Monoclinic Pb2HfZr5O14 from first principles

This crystal was derived from PbZr3O7 (P21/m; itself a constructed crystal) by replacing 16.7% of the Zr by Hf in an ordered pattern.

Structure relaxed by r2SCAN in the program VASP. Also run on that structure: the hybrid HSE06 (VASP). Relaxed separately: PBEsol (VASP).

Computing times, on virtual CPUs of a shared Intel Xeon server
Method | k-points | One run
r2SCAN (VASP) | 3×5×2 | 4.1 min on 4 CPUs
PBEsol (VASP) | 3×5×2 | 4.4 min on 2 CPUs
LAK (VASP) | 3×5×2 | 18 min on 1 CPU
MGGAC (VASP) | 3×5×2 | 14 min on 1 CPU
r2SCAN50 (VASP) | 2×3×1 | 11 min on 6 CPUs
HSE06 (VASP) | 2×3×1 | 8.7 min on 6 CPUs
One run is the wall time to compute the 22-atom cell from scratch, at fixed geometry with those k-points, plus any analysis of its bands, orbitals and charges, which differs between methods.

Spin-orbit coupling is left out of the properties listed below, though the crystal holds Pb.

Method | Band gap (eV) | Formation energy (eV/atom) | Volume per atom (Å³) | Harmonic-mean electron mass (m_e)
r2SCAN | 3.52 | −3.307 | 14.78 | 1.033
HSE06 | 4.25 | n/a | n/a | n/a
PBEsol | 3.01 | −3.086 | 14.60 | 0.947

In r2SCAN the gap is indirect; the valence edge is mainly O p; the conduction edge is mainly Pb p. r2SCAN50 typically makes a semiconductor's gap 2.2 eV too wide. The hybrid r2SCAN50 in the program VASP disagrees on the band gap, giving 6.93 eV.

The crystal is monoclinic (Pm). Its primitive cell in extended XYZ format, in Å:
22
Lattice="7.0509 0 -0.0026 0 3.9997 0 -1.5619 0 11.5266" pbc="T T T"
O -0.96 3 9.914
O 6.468 1 1.621
O 0.224 3 6.432
O 5.255 1 5.094
O 1.578 3 1.223
O 3.94 1 10.282
O 1.926 3 9.078
O 3.554 1 2.458
O 3.049 3 4.975
O 2.423 1 6.563
O 4.456 3 0.181
O 1.005 1 11.305
O 4.231 3 7.739
O 1.254 1 3.778
Hf 0.773 3 10.746
Zr 4.731 1 0.782
Zr 2.217 3 7.002
Zr 3.256 1 4.544
Zr 4.086 3 9.72
Zr 1.428 1 1.796
Pb -0.473 3 4.264
Pb 5.958 1 7.266